Relaxed surfaces of GaAs (P63mc)

Miller indices refer to the conventional cell with roughly a = 4.0 Å, c = 6.6 Å. A slab's termination, or an adsorbate's site, needn't be the most stable one. Unless it was free, the lattice is the bulk crystal's, which may come from another functional.

A (10-10) slab (6 As and 6 Ga atoms), relaxed in RPBE:
12
Lattice="4.0923 0 0 0 6.7414 0 0 0 22.2095" pbc="T T F"
As 2.046 2.584 6.694
Ga 2.046 0.311 7.5
Ga 0 3.189 8.038
As 0 5.797 8.156
As 0 2.469 10.472
Ga 0 6.68 10.559
Ga 2.046 3.309 11.65
As 2.046 5.839 11.737
As 2.046 2.426 14.053
Ga 2.046 6.56 14.172
Ga 0 3.682 14.709
As 0 5.955 15.515

A (10-10) slab with H added as an adsorbate (12 As, 12 Ga and 1 H atoms), relaxed in RPBE with the first 16 atoms held:
25
Lattice="4.0923 6.7414 0 -4.0923 6.7414 0 0 0 22.2095" pbc="T T F"
As -2.046 9.325 5.444
As 2.046 9.325 5.444
Ga -2.046 7.053 6.25
Ga 2.046 7.053 6.25
Ga 0 3.189 6.788
Ga 0 9.931 6.788
As 0 5.797 6.906
As 0 12.538 6.906
As 0 2.469 9.222
As 0 9.21 9.222
Ga 0 6.68 9.309
Ga 0 13.421 9.309
Ga -2.046 10.051 10.4
Ga 2.046 10.051 10.4
As -2.046 5.839 10.487
As 2.046 5.839 10.487
As -2.097 9.202 12.772
As 2.101 9.203 12.772
Ga -2.069 6.645 12.908
Ga 2.077 6.645 12.907
Ga 0.002 10.361 13.406
As 0.005 5.877 14.048
Ga 0.002 3.4 14.069
As 0.004 12.647 14.226
H 0.008 2.705 15.484

A (10-10) slab with H added as an adsorbate (12 As, 12 Ga and 1 H atoms, net moment 0.9 μB), relaxed in RPBE with the first 16 atoms held:
25
Lattice="4.0923 6.7414 0 -4.0923 6.7414 0 0 0 22.2095" pbc="T T F"
As -2.046 9.325 5.444
As 2.046 9.325 5.444
Ga -2.046 7.053 6.25
Ga 2.046 7.053 6.25
Ga 0 3.189 6.788
Ga 0 9.931 6.788
As 0 5.797 6.906
As 0 12.538 6.906
As 0 2.469 9.222
As 0 9.21 9.222
Ga 0 6.68 9.309
Ga 0 13.421 9.309
Ga -2.046 10.051 10.4
Ga 2.046 10.051 10.4
As -2.046 5.839 10.487
As 2.046 5.839 10.487
As -2.072 9.224 12.785
As 2.123 9.232 12.787
Ga -2.099 6.685 12.884
Ga 2.152 6.692 12.881
Ga 0.023 10.383 13.424
As 0.027 5.869 13.908
Ga 0.027 3.398 14.073
As 0.023 12.67 14.247
H 0.03 2.801 15.531

A (10-10) slab with H added as an adsorbate (12 As, 12 Ga and 1 H atoms), relaxed in RPBE with the first 16 atoms held:
25
Lattice="4.0923 6.7414 0 -4.0923 6.7414 0 0 0 22.2095" pbc="T T F"
As -2.046 9.325 5.444
As 2.046 9.325 5.444
Ga -2.046 7.053 6.25
Ga 2.046 7.053 6.25
Ga 0 3.189 6.788
Ga 0 9.931 6.788
As 0 5.797 6.906
As 0 12.538 6.906
As 0 2.469 9.222
As 0 9.21 9.222
Ga 0 6.68 9.309
Ga 0 13.421 9.309
Ga -2.046 10.051 10.4
Ga 2.046 10.051 10.4
As -2.046 5.839 10.487
As 2.046 5.839 10.487
As -2.005 9.196 12.816
As 2.006 9.196 12.816
Ga -2.236 6.663 12.855
Ga 2.236 6.663 12.855
Ga 0 3.546 13.284
Ga 0.001 10.453 13.649
As 0 5.936 13.819
As 0 12.794 14.395
H 0.001 5.984 15.349

A (10-10) slab with H added as an adsorbate (12 As, 12 Ga and 1 H atoms), relaxed in RPBE with the first 16 atoms held:
25
Lattice="4.0923 6.7414 0 -4.0923 6.7414 0 0 0 22.2095" pbc="T T F"
As -2.046 9.325 5.444
As 2.046 9.325 5.444
Ga -2.046 7.053 6.25
Ga 2.046 7.053 6.25
Ga 0 3.189 6.788
Ga 0 9.931 6.788
As 0 5.797 6.906
As 0 12.538 6.906
As 0 2.469 9.222
As 0 9.21 9.222
Ga 0 6.68 9.309
Ga 0 13.421 9.309
Ga -2.046 10.051 10.4
Ga 2.046 10.051 10.4
As -2.046 5.839 10.487
As 2.046 5.839 10.487
H -0.001 11.125 11.488
As -2.058 9.206 12.787
As 2.054 9.206 12.789
Ga -2.103 6.641 12.927
Ga 2.102 6.642 12.926
Ga -0.003 10.667 13.039
Ga -0.002 3.704 13.446
As 0 5.978 14.259
As -0.001 12.711 14.384

A (10-10) slab with H added as an adsorbate (12 As, 12 Ga and 1 H atoms, net moment 0.8 μB), relaxed in RPBE with the first 16 atoms held:
25
Lattice="4.0923 6.7414 0 -4.0923 6.7414 0 0 0 22.2095" pbc="T T F"
As -2.046 9.325 5.444
As 2.046 9.325 5.444
Ga -2.046 7.053 6.25
Ga 2.046 7.053 6.25
Ga 0 3.189 6.788
Ga 0 9.931 6.788
As 0 5.797 6.906
As 0 12.538 6.906
As 0 2.469 9.222
As 0 9.21 9.222
Ga 0 6.68 9.309
Ga 0 13.421 9.309
Ga -2.046 10.051 10.4
Ga 2.046 10.051 10.4
As -2.046 5.839 10.487
As 2.046 5.839 10.487
H 0.003 11.645 12.606
As -2.009 9.189 12.816
As 2.017 9.187 12.814
Ga -1.95 6.67 12.871
Ga 1.953 6.668 12.872
Ga 0.003 3.612 13.445
As 0.002 12.513 13.891
Ga 0.006 9.941 14.233
As 0.001 5.917 14.252

A (10-10) slab with H added as an adsorbate (12 As, 12 Ga and 1 H atoms, net moment 0.1 μB), relaxed in RPBE with the first 16 atoms held:
25
Lattice="4.0923 6.7414 0 -4.0923 6.7414 0 0 0 22.2095" pbc="T T F"
As -2.046 9.325 5.444
As 2.046 9.325 5.444
Ga -2.046 7.053 6.25
Ga 2.046 7.053 6.25
Ga 0 3.189 6.788
Ga 0 9.931 6.788
As 0 5.797 6.906
As 0 12.538 6.906
As 0 2.469 9.222
As 0 9.21 9.222
Ga 0 6.68 9.309
Ga 0 13.421 9.309
Ga -2.046 10.051 10.4
Ga 2.046 10.051 10.4
As -2.046 5.839 10.487
As 2.046 5.839 10.487
As -1.801 9.049 12.708
As 2.122 9.172 12.805
Ga -2.016 6.505 12.914
Ga 2.029 6.55 12.934
Ga 0.116 10.4 13.414
H 1.169 2.804 13.842
Ga -0.3 3.777 14.108
As 0.006 12.663 14.242
As -0.024 6.184 14.371

A (10-10) slab (12 As and 12 Ga atoms), relaxed in RPBE with the first 16 atoms held:
24
Lattice="4.0923 6.7414 0 -4.0923 6.7414 0 0 0 22.2095" pbc="T T F"
As -2.046 9.325 5.444
As 2.046 9.325 5.444
Ga -2.046 7.053 6.25
Ga 2.046 7.053 6.25
Ga 0 3.189 6.788
Ga 0 9.931 6.788
As 0 5.797 6.906
As 0 12.538 6.906
As 0 2.469 9.222
As 0 9.21 9.222
Ga 0 6.68 9.309
Ga 0 13.421 9.309
Ga -2.046 10.051 10.4
Ga 2.046 10.051 10.4
As -2.046 5.839 10.487
As 2.046 5.839 10.487
As -2.045 9.18 12.803
As 2.043 9.18 12.803
Ga -2.044 6.581 12.915
Ga 2.042 6.581 12.916
Ga -0.001 3.697 13.436
Ga -0.001 10.444 13.447
As -0.001 5.964 14.253
As -0.001 12.719 14.25

A (11-20) slab with H added as an adsorbate (8 As, 8 Ga and 1 H atoms), relaxed in RPBE with the first 8 atoms held:
17
Lattice="6.7414 0 0 0 7.0881 0 0 0 20.0785" pbc="T T F"
As 5.868 2.26 5.505
As 2.497 4.828 5.505
Ga 3.559 2.728 6.213
Ga 0.189 4.36 6.213
Ga 6.641 1.233 7.665
Ga 3.27 5.855 7.665
As 2.446 1.166 7.787
As 5.817 5.922 7.787
As 5.8 2.378 9.773
As 2.482 4.76 9.786
Ga 3.227 2.332 9.909
Ga 6.682 4.765 9.902
Ga 0.241 0.854 11.373
Ga 3.231 6.04 11.848
As 5.772 5.899 11.919
As 2.516 1.357 12.069
H 2.667 5.227 13.083

A (11-20) slab with H added as an adsorbate (8 As, 8 Ga and 1 H atoms, net moment 1 μB), relaxed in RPBE with the first 8 atoms held:
17
Lattice="6.7414 0 0 0 7.0881 0 0 0 20.0785" pbc="T T F"
As 5.868 2.26 5.505
As 2.497 4.828 5.505
Ga 3.559 2.728 6.213
Ga 0.189 4.36 6.213
Ga 6.641 1.233 7.665
Ga 3.27 5.855 7.665
As 2.446 1.166 7.787
As 5.817 5.922 7.787
As 5.782 2.369 9.773
As 2.491 4.743 9.797
Ga 3.212 2.311 9.928
Ga 6.712 4.725 9.857
Ga 0.255 0.92 11.384
As 5.73 5.955 11.799
Ga 3.154 5.998 11.898
As 2.524 1.334 12.11
H 2.71 5.164 13.166

A (11-20) slab with H added as an adsorbate (8 As, 8 Ga and 1 H atoms), relaxed in RPBE with the first 8 atoms held:
17
Lattice="6.7414 0 0 0 7.0881 0 0 0 20.0785" pbc="T T F"
As 5.868 2.26 5.505
As 2.497 4.828 5.505
Ga 3.559 2.728 6.213
Ga 0.189 4.36 6.213
Ga 6.641 1.233 7.665
Ga 3.27 5.855 7.665
As 2.446 1.166 7.787
As 5.817 5.922 7.787
As 5.805 2.322 9.814
As 2.484 4.687 9.774
Ga 6.706 4.695 9.808
Ga 3.272 2.24 9.94
Ga 3.443 6.454 11.189
Ga 0.253 1.073 11.571
As 5.865 5.988 11.808
As 2.557 1.408 12.22
H 6.389 5.246 13.054

A (11-20) slab with H added as an adsorbate (8 As, 8 Ga and 1 H atoms, net moment 1 μB), relaxed in RPBE with the first 8 atoms held:
17
Lattice="6.7414 0 0 0 7.0881 0 0 0 20.0785" pbc="T T F"
As 5.868 2.26 5.505
As 2.497 4.828 5.505
Ga 3.559 2.728 6.213
Ga 0.189 4.36 6.213
Ga 6.641 1.233 7.665
Ga 3.27 5.855 7.665
As 2.446 1.166 7.787
As 5.817 5.922 7.787
As 2.339 4.555 9.604
As 5.842 2.343 9.818
Ga 3.314 2.225 9.917
Ga 6.551 4.775 9.931
H 2.833 5.212 10.97
Ga 0.335 0.869 11.433
As 2.559 1.597 12.188
As 6.15 5.821 12.182
Ga 3.682 6.423 12.261

A (11-20) slab (8 As and 8 Ga atoms), relaxed in RPBE with the first 8 atoms held:
16
Lattice="6.7414 0 0 0 7.0881 0 0 0 20.0785" pbc="T T F"
As 5.868 2.26 5.505
As 2.497 4.828 5.505
Ga 3.559 2.728 6.213
Ga 0.189 4.36 6.213
Ga 6.641 1.233 7.665
Ga 3.27 5.855 7.665
As 2.446 1.166 7.787
As 5.817 5.922 7.787
As 5.825 2.376 9.793
As 2.451 4.703 9.794
Ga 3.282 2.302 9.913
Ga 6.649 4.779 9.914
Ga 0.198 0.812 11.37
Ga 3.565 6.263 11.371
As 2.508 1.278 12.076
As 5.88 5.797 12.079
